Relaxed structures: amorphous Al0.8B0.2O0.33N0.78 on GaN

The learned potential PET-MAD made the insulator by melting and quenching. DFT then relaxed each cell, the stacks only partly.

A periodic stack with two interfaces, and hydrogen caps where the channel is cut (Al60B15Ga120H18N183O27), relaxed in r2SCAN:
423
Lattice="9.5674 5.5237 0 -9.5674 5.5237 0 0 0 50.1539" pbc="T T T"
Ga -1.508 2.804 0.008
Ga 9.531 5.511 0.003
Ga -1.612 8.306 0.018
Ga 6.372 5.484 0.067
Ga -4.794 8.267 0.211
N -3.175 1.862 0.534
N -4.75 4.625 0.611
N -1.572 4.64 0.605
N 1.585 4.566 0.562
N -6.412 7.316 0.618
N -0.01 7.371 0.611
N 3.217 7.355 0.605
N 1.573 10.089 0.574
N -0.023 1.805 0.688
N 4.799 4.604 0.727
N -3.158 7.366 0.706
N -1.61 10.116 0.709
Ga 1.59 4.596 2.536
Ga -0.001 1.837 2.607
Ga 3.168 1.828 2.582
Ga -3.189 1.851 2.566
Ga -4.779 4.609 2.569
Ga -1.588 4.616 2.571
Ga 4.78 4.614 2.64
Ga -3.176 7.36 2.63
Ga 0.002 7.364 2.572
Ga 3.192 7.364 2.56
Ga -1.594 10.124 2.627
Ga 1.591 10.118 2.554
N 0 0 3.237
N -4.784 2.762 3.237
N -1.595 2.762 3.237
N 1.595 2.762 3.237
N 4.784 2.762 3.237
N -6.378 5.524 3.237
N -3.189 5.524 3.237
N 0 5.524 3.237
N 3.189 5.524 3.237
N 6.378 5.524 3.237
N -1.595 8.286 3.237
N 1.595 8.286 3.237
Ga 0 0 5.194
Ga -4.784 2.762 5.194
Ga -1.595 2.762 5.194
Ga 1.595 2.762 5.194
Ga 4.784 2.762 5.194
Ga -6.378 5.524 5.194
Ga -3.189 5.524 5.194
Ga 0 5.524 5.194
Ga 3.189 5.524 5.194
Ga 6.378 5.524 5.194
Ga -1.595 8.286 5.194
Ga 1.595 8.286 5.194
N -3.189 1.841 5.835
N 0 1.841 5.835
N 3.189 1.841 5.835
N -7.973 4.603 5.835
N -4.784 4.603 5.835
N -1.595 4.603 5.835
N 1.595 4.603 5.835
N 4.784 4.603 5.835
N 7.973 4.603 5.835
N -3.189 7.365 5.835
N 0 7.365 5.835
N 3.189 7.365 5.835
Ga -3.189 1.841 7.792
Ga 0 1.841 7.792
Ga 3.189 1.841 7.792
Ga -7.973 4.603 7.792
Ga -4.784 4.603 7.792
Ga -1.595 4.603 7.792
Ga 1.595 4.603 7.792
Ga 4.784 4.603 7.792
Ga 7.973 4.603 7.792
Ga -3.189 7.365 7.792
Ga 0 7.365 7.792
Ga 3.189 7.365 7.792
N 0 0 8.432
N -4.784 2.762 8.432
N -1.595 2.762 8.432
N 1.595 2.762 8.432
N 4.784 2.762 8.432
N -6.378 5.524 8.432
N -3.189 5.524 8.432
N 0 5.524 8.432
N 3.189 5.524 8.432
N 6.378 5.524 8.432
N -1.595 8.286 8.432
N 1.595 8.286 8.432
Ga 0 0 10.389
Ga -4.784 2.762 10.389
Ga -1.595 2.762 10.389
Ga 1.595 2.762 10.389
Ga 4.784 2.762 10.389
Ga -6.378 5.524 10.389
Ga -3.189 5.524 10.389
Ga 0 5.524 10.389
Ga 3.189 5.524 10.389
Ga 6.378 5.524 10.389
Ga -1.595 8.286 10.389
Ga 1.595 8.286 10.389
N -3.189 1.841 11.029
N 0 1.841 11.029
N 3.189 1.841 11.029
N -7.973 4.603 11.029
N -4.784 4.603 11.029
N -1.595 4.603 11.029
N 1.595 4.603 11.029
N 4.784 4.603 11.029
N 7.973 4.603 11.029
N -3.189 7.365 11.029
N 0 7.365 11.029
N 3.189 7.365 11.029
H -3.189 1.841 12.049
H 0 1.841 12.049
H 3.189 1.841 12.049
H -7.973 4.603 12.049
H -1.595 4.603 12.049
H 4.784 4.603 12.049
H -3.189 7.365 12.049
H 0 7.365 12.049
H 3.189 7.365 12.049
H -3.189 1.841 16.009
H 0 1.841 16.009
H 3.189 1.841 16.009
H -7.973 4.603 16.009
H -1.595 4.603 16.009
H 4.784 4.603 16.009
H -3.189 7.365 16.009
H 0 7.365 16.009
H 3.189 7.365 16.009
N -3.189 1.841 17.029
N 0 1.841 17.029
N 3.189 1.841 17.029
N -7.973 4.603 17.029
N -4.784 4.603 17.029
N -1.595 4.603 17.029
N 1.595 4.603 17.029
N 4.784 4.603 17.029
N 7.973 4.603 17.029
N -3.189 7.365 17.029
N 0 7.365 17.029
N 3.189 7.365 17.029
Ga 0 0 17.669
Ga -4.784 2.762 17.669
Ga -1.595 2.762 17.669
Ga 1.595 2.762 17.669
Ga 4.784 2.762 17.669
Ga -6.378 5.524 17.669
Ga -3.189 5.524 17.669
Ga 0 5.524 17.669
Ga 3.189 5.524 17.669
Ga 6.378 5.524 17.669
Ga -1.595 8.286 17.669
Ga 1.595 8.286 17.669
N 0 0 19.626
N -4.784 2.762 19.626
N -1.595 2.762 19.626
N 1.595 2.762 19.626
N 4.784 2.762 19.626
N -6.378 5.524 19.626
N -3.189 5.524 19.626
N 0 5.524 19.626
N 3.189 5.524 19.626
N 6.378 5.524 19.626
N -1.595 8.286 19.626
N 1.595 8.286 19.626
Ga -3.189 1.841 20.266
Ga 0 1.841 20.266
Ga 3.189 1.841 20.266
Ga -7.973 4.603 20.266
Ga -4.784 4.603 20.266
Ga -1.595 4.603 20.266
Ga 1.595 4.603 20.266
Ga 4.784 4.603 20.266
Ga 7.973 4.603 20.266
Ga -3.189 7.365 20.266
Ga 0 7.365 20.266
Ga 3.189 7.365 20.266
N -3.189 1.841 22.223
N 0 1.841 22.223
N 3.189 1.841 22.223
N -7.973 4.603 22.223
N -4.784 4.603 22.223
N -1.595 4.603 22.223
N 1.595 4.603 22.223
N 4.784 4.603 22.223
N 7.973 4.603 22.223
N -3.189 7.365 22.223
N 0 7.365 22.223
N 3.189 7.365 22.223
Ga 0 0 22.863
Ga -4.784 2.762 22.863
Ga -1.595 2.762 22.863
Ga 1.595 2.762 22.863
Ga 4.784 2.762 22.863
Ga -6.378 5.524 22.863
Ga -3.189 5.524 22.863
Ga 0 5.524 22.863
Ga 3.189 5.524 22.863
Ga 6.378 5.524 22.863
Ga -1.595 8.286 22.863
Ga 1.595 8.286 22.863
N 0 0 24.82
N -4.784 2.762 24.82
N -1.595 2.762 24.82
N 1.595 2.762 24.82
N 4.784 2.762 24.82
N -6.378 5.524 24.82
N -3.189 5.524 24.82
N 0 5.524 24.82
N 3.189 5.524 24.82
N 6.378 5.524 24.82
N -1.595 8.286 24.82
N 1.595 8.286 24.82
Ga -3.18 1.842 25.424
Ga -3.184 7.381 25.424
Ga 0.009 1.835 25.492
Ga -4.808 4.609 25.452
Ga -1.579 4.612 25.47
Ga 1.586 4.598 25.499
Ga 4.785 4.598 25.46
Ga 7.983 4.618 25.461
Ga -6.385 7.355 25.51
Ga 0.009 7.363 25.493
Ga 3.174 7.357 25.486
Ga 1.585 10.129 25.502
N -3.171 1.864 27.342
N -4.839 4.618 27.411
N 4.796 4.571 27.411
N -1.583 4.668 27.428
N 7.979 4.651 27.399
N -3.155 7.403 27.375
N 0.016 7.396 27.448
N 1.55 10.13 27.434
N 0.016 1.849 27.451
N 1.576 4.599 27.456
N -6.374 7.336 27.483
N 3.173 7.329 27.494
Ga -4.776 2.762 27.928
Ga -3.22 5.568 27.864
Ga -1.579 2.805 28.019
Ga 6.38 5.564 28.009
Ga -1.564 8.337 27.989
Ga 3.183 5.447 28.058
Ga -4.76 8.239 28.053
Ga -0.012 0.02 28.181
Ga 1.6 2.762 28.161
Ga -6.457 5.489 28.24
Ga 0.018 5.605 28.246
Ga 1.586 8.32 28.175
O -4.532 2.676 29.803
O -3.574 5.609 29.785
N -1.634 2.938 29.934
N 6.338 5.647 29.949
O -1.628 8.668 29.871
O 3.552 5.171 29.976
N -4.515 8.08 30.029
N 1.634 2.793 30.117
N -6.813 5.342 30.103
N 0.161 5.626 30.118
N 1.49 8.485 30.096
N -0.168 0.11 30.194
Al -3.231 3.824 30.349
Al 6.424 3.877 30.518
Al 4.743 6.485 30.515
B -3.938 6.777 30.546
Al -1.723 1.12 30.609
Al 3.293 3.474 30.705
Al -0.001 3.876 30.672
B 2.255 9.659 30.742
Al -0.134 9.309 30.78
Al 1.459 1.001 30.872
Al 0.886 6.94 31.206
N -3.592 6.632 31.967
O -3.506 4.035 32.078
O 2.011 9.691 32.096
N 4.481 6.893 32.236
O -0.332 3.648 32.325
N -0.28 8.133 32.286
N -2.984 9.258 32.349
N -1.986 1.255 32.465
O 3.533 3.155 32.472
B -4.117 5.263 32.472
O 1.966 6.269 32.475
Al -2.001 7.556 32.514
N 1.279 1.242 32.754
Al -3.6 2.298 32.97
B 3.284 6.656 32.962
Al -4.412 8.242 33.033
Al -0.375 2.121 33.091
N -5.251 5.354 33.226
Al 7.374 5.128 33.275
Al -7.149 5.278 33.464
Al 2.33 2.501 33.791
O -1.751 7.173 34.244
Al -0.378 8.425 34.319
Al 1.539 5.805 34.416
N 3.181 6.646 34.401
N 1.449 3.966 34.585
B -5.261 5.887 34.562
N -3.586 2.319 34.718
O -4.144 8.15 34.706
N -6.457 6.679 34.83
N -1.273 10.231 34.793
O -0.396 2.354 34.921
O -7.22 4.227 35.025
B 0.309 3.568 35.33
Al 4.763 6.673 35.313
N -4.309 5.34 35.544
Al -3.01 7.135 35.544
N 0.711 7.427 35.52
Al 2.525 8.082 35.572
Al -0.535 0.781 35.845
Al -4.007 3.431 36.118
O 5.318 5.325 36.329
Al -6.962 5.732 36.345
O -0.144 4.355 36.377
Al 6.993 4.636 36.405
N 3.991 7.743 36.699
N -8.611 6.068 36.803
N -2.237 8.399 36.934
B -4.434 5.718 36.977
Al -0.335 7.68 37.218
N 7.891 5.962 37.335
Al -1.648 4.898 37.398
N -3.105 6.261 37.36
N -2.76 3.47 37.471
N -5.629 5.699 37.704
Al 4.177 6.159 37.722
B -3.16 7.663 37.823
Al 1.082 4.708 38.032
Al -0.022 10.875 38.074
Al -2.621 1.811 38.184
N 2.921 4.932 38.222
O 0.142 9.067 38.249
N -0.355 6.089 38.263
N -4.149 8.091 38.835
N 0.53 3.251 38.917
O 5.482 6.447 38.937
Al 3.756 3.662 39.283
Al -5.202 6.446 39.348
Al 1.249 1.847 39.836
O -1.884 2.025 39.806
O 3.011 2.039 39.81
N -9.237 5.677 39.929
Al -0.808 3.374 40.072
Al -0.571 6.562 40.093
Al 0.088 9.274 40.061
Al -3.233 8.768 40.325
O -1.759 9.759 40.262
Al 8.11 5.988 40.547
O -2.265 7.25 40.633
Al 5.079 6.318 40.698
N 0.657 7.731 40.795
N 4.642 4.346 40.892
N -4.544 5.353 40.888
N -1.014 4.945 41.021
N 3.866 7.615 41.161
Al -2.694 5.721 41.416
N 0.426 2.558 41.493
Al -5.557 3.823 41.474
Al 2.159 7.031 41.607
N 2.267 5.116 41.771
N 6.709 6.228 41.794
Al 0.561 4.435 42.011
B 3.628 4.517 42.03
B -4.687 5.502 42.494
B 0.354 1.937 42.67
B 6.695 5.42 42.827
N -5.868 4.845 42.99
N -3.4 5.818 43.096
O 1.995 7.149 43.434
N 3.861 4.353 43.467
N 0.432 4.565 43.842
O 6.703 4.598 43.801
N 0.117 1.581 43.906
Al 2.266 5.274 43.878
Al 5.234 3.879 44.53
Al -0.501 3.276 44.806
Al -6.276 4.993 44.825
Al -3.176 5.275 44.794
Al 1.729 7.641 45.078
B 0.733 1.315 45.233
Al 0.009 5.763 45.223
N -7.646 6.128 45.542
N -1.564 4.756 45.627
N -4.666 5.163 45.73
N 1.877 5.877 45.682
O -0.067 7.561 45.685
O 2.725 8.934 45.7
N -0.129 2.109 46.156
N 5.495 3.336 46.184
Al -7.419 6.41 47.317
Al -1.544 4.767 47.528
Al -4.528 4.898 47.496
Al 1.902 5.921 47.507
Al -3.317 7.719 47.498
Al -0.135 7.669 47.521
Al 3.054 8.861 47.481
B -0.078 2.329 47.573
Al 4.861 4.376 47.618
Al -3.065 1.848 47.974
N -4.606 2.957 48.056
B 7.842 4.618 48.139
N -3.049 5.819 48.136
N -0.026 5.757 48.06
N 1.644 7.885 48.133
N -1.694 8.607 48.146
N -1.443 2.869 48.169
N -6.32 5.17 48.153
N 3.408 5.276 48.231
N 6.537 5.437 48.184
N 1.179 2.124 48.267
O 9.028 5.252 48.351
O -4.579 8.354 48.569
Ga 1.556 2.688 50.045
Ga 0.025 5.551 50.034
Ga -4.799 2.802 50.068
Ga -6.381 5.47 50.078
Ga 3.244 5.471 50.08
Ga -3.156 5.59 50.106
Ga 1.603 8.22 50.062

A periodic stack with two interfaces, and hydrogen caps where the channel is cut (Al60B15Ga120H18N183O27), relaxed in r2SCAN:
423
Lattice="9.5674 5.5237 0 -9.5674 5.5237 0 0 0 48.107" pbc="T T T"
Ga 3.219 5.538 0.049
Ga 6.383 5.467 0.023
Ga -1.553 8.277 0.006
Ga -6.399 5.449 0.107
Ga -4.751 8.229 0.103
N 0.055 1.851 0.612
N -1.6 4.565 0.635
N 1.6 4.597 0.554
N 0.015 7.309 0.635
N 6.387 7.339 0.626
N 3.197 7.369 0.645
N 1.546 10.077 0.642
N -4.778 4.577 0.676
N 4.773 4.575 0.681
N -6.369 7.31 0.66
N -3.135 7.314 0.667
N -1.579 10.111 0.666
Ga -3.188 1.841 2.582
Ga 0.009 1.843 2.572
Ga -4.777 4.599 2.612
Ga -1.597 4.599 2.591
Ga 1.592 4.6 2.566
Ga 4.785 4.604 2.62
Ga -6.383 7.361 2.607
Ga -3.176 7.355 2.605
Ga 0.003 7.359 2.591
Ga 3.191 7.373 2.597
Ga -1.59 10.127 2.603
Ga 1.58 10.118 2.597
N 0 0 3.237
N -4.784 2.762 3.237
N -1.595 2.762 3.237
N 1.595 2.762 3.237
N 4.784 2.762 3.237
N -6.378 5.524 3.237
N -3.189 5.524 3.237
N 0 5.524 3.237
N 3.189 5.524 3.237
N 6.378 5.524 3.237
N -1.595 8.286 3.237
N 1.595 8.286 3.237
Ga 0 0 5.194
Ga -4.784 2.762 5.194
Ga -1.595 2.762 5.194
Ga 1.595 2.762 5.194
Ga 4.784 2.762 5.194
Ga -6.378 5.524 5.194
Ga -3.189 5.524 5.194
Ga 0 5.524 5.194
Ga 3.189 5.524 5.194
Ga 6.378 5.524 5.194
Ga -1.595 8.286 5.194
Ga 1.595 8.286 5.194
N -3.189 1.841 5.835
N 0 1.841 5.835
N 3.189 1.841 5.835
N -7.973 4.603 5.835
N -4.784 4.603 5.835
N -1.595 4.603 5.835
N 1.595 4.603 5.835
N 4.784 4.603 5.835
N 7.973 4.603 5.835
N -3.189 7.365 5.835
N 0 7.365 5.835
N 3.189 7.365 5.835
Ga -3.189 1.841 7.792
Ga 0 1.841 7.792
Ga 3.189 1.841 7.792
Ga -7.973 4.603 7.792
Ga -4.784 4.603 7.792
Ga -1.595 4.603 7.792
Ga 1.595 4.603 7.792
Ga 4.784 4.603 7.792
Ga 7.973 4.603 7.792
Ga -3.189 7.365 7.792
Ga 0 7.365 7.792
Ga 3.189 7.365 7.792
N 0 0 8.432
N -4.784 2.762 8.432
N -1.595 2.762 8.432
N 1.595 2.762 8.432
N 4.784 2.762 8.432
N -6.378 5.524 8.432
N -3.189 5.524 8.432
N 0 5.524 8.432
N 3.189 5.524 8.432
N 6.378 5.524 8.432
N -1.595 8.286 8.432
N 1.595 8.286 8.432
Ga 0 0 10.389
Ga -4.784 2.762 10.389
Ga -1.595 2.762 10.389
Ga 1.595 2.762 10.389
Ga 4.784 2.762 10.389
Ga -6.378 5.524 10.389
Ga -3.189 5.524 10.389
Ga 0 5.524 10.389
Ga 3.189 5.524 10.389
Ga 6.378 5.524 10.389
Ga -1.595 8.286 10.389
Ga 1.595 8.286 10.389
N -3.189 1.841 11.029
N 0 1.841 11.029
N 3.189 1.841 11.029
N -7.973 4.603 11.029
N -4.784 4.603 11.029
N -1.595 4.603 11.029
N 1.595 4.603 11.029
N 4.784 4.603 11.029
N 7.973 4.603 11.029
N -3.189 7.365 11.029
N 0 7.365 11.029
N 3.189 7.365 11.029
H -3.189 1.841 12.049
H 0 1.841 12.049
H 3.189 1.841 12.049
H -7.973 4.603 12.049
H -1.595 4.603 12.049
H 4.784 4.603 12.049
H -3.189 7.365 12.049
H 0 7.365 12.049
H 3.189 7.365 12.049
H -3.189 1.841 16.009
H 0 1.841 16.009
H 3.189 1.841 16.009
H -7.973 4.603 16.009
H -1.595 4.603 16.009
H 4.784 4.603 16.009
H -3.189 7.365 16.009
H 0 7.365 16.009
H 3.189 7.365 16.009
N -3.189 1.841 17.029
N 0 1.841 17.029
N 3.189 1.841 17.029
N -7.973 4.603 17.029
N -4.784 4.603 17.029
N -1.595 4.603 17.029
N 1.595 4.603 17.029
N 4.784 4.603 17.029
N 7.973 4.603 17.029
N -3.189 7.365 17.029
N 0 7.365 17.029
N 3.189 7.365 17.029
Ga 0 0 17.669
Ga -4.784 2.762 17.669
Ga -1.595 2.762 17.669
Ga 1.595 2.762 17.669
Ga 4.784 2.762 17.669
Ga -6.378 5.524 17.669
Ga -3.189 5.524 17.669
Ga 0 5.524 17.669
Ga 3.189 5.524 17.669
Ga 6.378 5.524 17.669
Ga -1.595 8.286 17.669
Ga 1.595 8.286 17.669
N 0 0 19.626
N -4.784 2.762 19.626
N -1.595 2.762 19.626
N 1.595 2.762 19.626
N 4.784 2.762 19.626
N -6.378 5.524 19.626
N -3.189 5.524 19.626
N 0 5.524 19.626
N 3.189 5.524 19.626
N 6.378 5.524 19.626
N -1.595 8.286 19.626
N 1.595 8.286 19.626
Ga -3.189 1.841 20.266
Ga 0 1.841 20.266
Ga 3.189 1.841 20.266
Ga -7.973 4.603 20.266
Ga -4.784 4.603 20.266
Ga -1.595 4.603 20.266
Ga 1.595 4.603 20.266
Ga 4.784 4.603 20.266
Ga 7.973 4.603 20.266
Ga -3.189 7.365 20.266
Ga 0 7.365 20.266
Ga 3.189 7.365 20.266
N -3.189 1.841 22.223
N 0 1.841 22.223
N 3.189 1.841 22.223
N -7.973 4.603 22.223
N -4.784 4.603 22.223
N -1.595 4.603 22.223
N 1.595 4.603 22.223
N 4.784 4.603 22.223
N 7.973 4.603 22.223
N -3.189 7.365 22.223
N 0 7.365 22.223
N 3.189 7.365 22.223
Ga 0 0 22.863
Ga -4.784 2.762 22.863
Ga -1.595 2.762 22.863
Ga 1.595 2.762 22.863
Ga 4.784 2.762 22.863
Ga -6.378 5.524 22.863
Ga -3.189 5.524 22.863
Ga 0 5.524 22.863
Ga 3.189 5.524 22.863
Ga 6.378 5.524 22.863
Ga -1.595 8.286 22.863
Ga 1.595 8.286 22.863
N 0 0 24.82
N -4.784 2.762 24.82
N -1.595 2.762 24.82
N 1.595 2.762 24.82
N 4.784 2.762 24.82
N -6.378 5.524 24.82
N -3.189 5.524 24.82
N 0 5.524 24.82
N 3.189 5.524 24.82
N 6.378 5.524 24.82
N -1.595 8.286 24.82
N 1.595 8.286 24.82
Ga 0.009 1.853 25.436
Ga 6.381 7.361 25.417
Ga -1.594 10.126 25.45
Ga -7.952 4.595 25.507
Ga -4.795 4.618 25.476
Ga -1.591 4.622 25.454
Ga 1.593 4.613 25.524
Ga 4.768 4.605 25.493
Ga -6.389 7.358 25.492
Ga -3.196 7.369 25.457
Ga 0.014 7.384 25.484
Ga 3.18 7.36 25.484
N 6.383 7.357 27.323
N 3.148 1.847 27.427
N 0.01 1.885 27.352
N -4.826 4.638 27.423
N 7.983 4.613 27.389
N -1.592 4.682 27.386
N -3.223 7.4 27.391
N 3.197 7.374 27.431
N 0.044 7.471 27.43
N -7.934 4.616 27.488
N 4.733 4.614 27.476
N 1.572 4.68 27.518
Ga 0.029 0.05 27.918
Ga -4.754 2.778 27.915
Ga -1.607 2.8 27.922
Ga 4.727 2.753 28.041
Ga 6.362 5.525 28.027
Ga -1.619 8.287 28.016
Ga -3.231 5.553 28.055
Ga -0.04 5.66 28.085
Ga 1.573 2.806 28.154
Ga -6.384 5.57 28.241
Ga 3.184 5.575 28.198
Ga 1.676 8.323 28.239
O -0.08 0.152 29.82
O -4.492 2.606 29.751
N -1.612 2.856 29.803
N 6.573 5.537 29.892
N -3.201 5.6 29.937
O -4.975 7.98 29.906
N 1.499 2.647 30.015
N -0.265 6.082 30.038
N -1.734 8.338 29.971
O 3.089 5.867 30.12
N -6.348 5.599 30.222
N 2.002 8.192 30.186
Al 8.123 4.689 30.345
Al -1.644 4.662 30.427
Al -3.048 1.815 30.491
Al -0.095 1.924 30.454
B -0.784 7.415 30.636
Al 2.988 1.93 30.738
Al 1.473 6.419 30.727
Al -3.435 7.481 30.747
Al 3.916 7.497 30.948
Al -4.663 5.086 31.039
Al -7.261 4.207 31.125
Al 5.986 4.999 31.64
N -5.631 3.673 32.004
N 5.371 6.686 31.98
N -0.445 7.778 31.997
O 5.614 3.353 32.051
N -0.745 1.936 32.189
N -1.606 4.358 32.197
N 7.91 5.084 32.174
N -3.874 6.347 32.291
O 1.297 6.133 32.484
O 1.264 10.168 32.605
N 2.947 2.024 32.738
B -0.843 3.315 32.773
B -1.412 0.876 32.854
B 0.143 6.736 32.875
Al -0.476 9.449 32.92
Al -2.356 5.721 33.111
Al -4.754 7.712 33.161
B -5.404 3.68 33.424
Al -7.293 5.884 33.496
Al 5.565 6.684 33.833
Al 1.738 2.938 33.998
N -0.111 3.501 34.036
O -5.824 4.962 34.137
N -0.696 6.49 34.054
N 7.657 6.607 34.261
N 4.74 8.251 34.279
O 1.189 1.197 34.568
O -1.112 9.38 34.633
O -2.757 5.049 34.706
N 5.358 5.061 34.776
Al -0.398 1.895 35.033
Al -0.862 4.907 35.044
N -4.495 7.491 35.054
Al -4.393 5.541 35.227
Al -0.878 7.798 35.348
Al 7.145 5.171 35.353
N 2.42 3.651 35.586
Al 4.274 3.844 35.614
Al -5.191 3.019 35.978
B -3.729 7.795 36.246
O -2.385 7.401 36.387
B 1.655 2.9 36.612
N 0.14 2.66 36.66
N 0.265 7.59 36.744
N -4.649 4.598 36.817
N -0.775 5.034 36.88
N 3.189 7.813 37.01
B -0.805 3.633 37.139
Al 1.784 6.685 37.096
N 7.296 5.486 37.174
N 5.224 3.128 37.284
O 2.33 2.289 37.634
Al -1.224 6.686 37.745
O -2.007 3.097 37.78
N -8.074 4.946 37.893
Al -6.387 3.819 38.128
Al 6.742 4.034 38.127
Al -3.335 4.34 38.14
Al 0.49 8.864 38.102
Al -1.936 1.335 38.358
B -8.88 5.857 38.435
Al 3.817 2.527 38.451
N -1.26 8.503 38.668
N 1.673 6.024 38.81
O -2.317 5.679 39.042
N -0.255 0.966 39.218
N -4.694 3.666 39.344
B 2.563 7.059 39.385
N 1.981 8.42 39.365
O 6.31 7.17 39.558
B 5.053 7.712 39.63
N -5.146 6.818 39.833
N 3.02 3.749 39.948
Al 1.381 4.675 39.916
N 3.928 6.784 39.914
N 6.149 4.174 39.985
Al 4.454 5.03 40.308
Al -1.451 9.093 40.353
Al -4.981 5.017 40.574
Al -3.805 7.993 40.645
Al -1.891 5.804 40.792
Al 0.222 0.704 40.983
Al 3.129 2.188 40.954
Al 1.662 8.872 41.094
O 0.066 9.864 41.094
N -0.164 4.799 41.285
N -2.023 7.634 41.364
N 1.807 1.242 41.706
N -6.325 4.216 41.84
N -3.516 5.353 41.803
O 1.56 7.215 41.826
O -1.051 1.582 42.033
N 4.604 2.678 42.115
O 4.09 5.07 42.199
Al -0.64 3.344 42.592
Al 0.356 6.13 42.658
Al 2.865 6.316 42.743
B -5.687 3.517 42.893
B 4.162 3.812 42.885
B -3.177 4.493 42.939
Al -7.082 5.642 42.977
Al 7.424 6.07 42.976
Al -4.336 6.728 43.037
Al -1.798 8.257 43.127
N -4.37 3.83 43.541
N -1.903 4.327 43.556
N 3.701 7.708 43.595
N -1.823 9.991 43.649
O -0.45 7.292 43.745
B 5.187 7.889 43.713
N 1.612 5.552 43.833
N 6.204 6.986 43.864
O 1.495 10.153 43.929
O 0.423 2.876 43.975
O -3.077 7.396 44.018
N 3.699 3.706 44.243
N -5.654 6.157 44.171
Al 1.804 3.953 44.584
Al 3.514 2.083 45.293
Al -1.748 4.487 45.423
Al -4.911 4.704 45.405
Al 0.123 1.918 45.546
Al -0.017 7.233 45.478
Al 3.227 7.382 45.531
Al -1.608 10.079 45.496
Al 1.491 10.016 45.617
Al 4.778 4.506 45.655
Al 6.406 7.258 45.692
Al -3.102 7.327 45.767
N -0.029 0.03 46.108
N 1.816 2.643 46.069
N -1.552 2.708 46.137
N -4.765 2.78 46.137
N -3.272 5.461 46.126
O -0.365 5.55 46.15
N 1.563 8.124 46.097
N 6.383 5.422 46.199
N -1.507 8.262 46.181
O 3.508 5.705 46.251
N -4.632 8.251 46.333
O -6.487 5.08 46.366
Ga 1.68 2.742 48
Ga -0.02 0.011 48.071
Ga -1.567 2.729 48.088
Ga -4.775 2.763 48.07
Ga -3.202 5.468 48.084
Ga -0.04 5.482 48.081
Ga 1.587 8.231 48.074
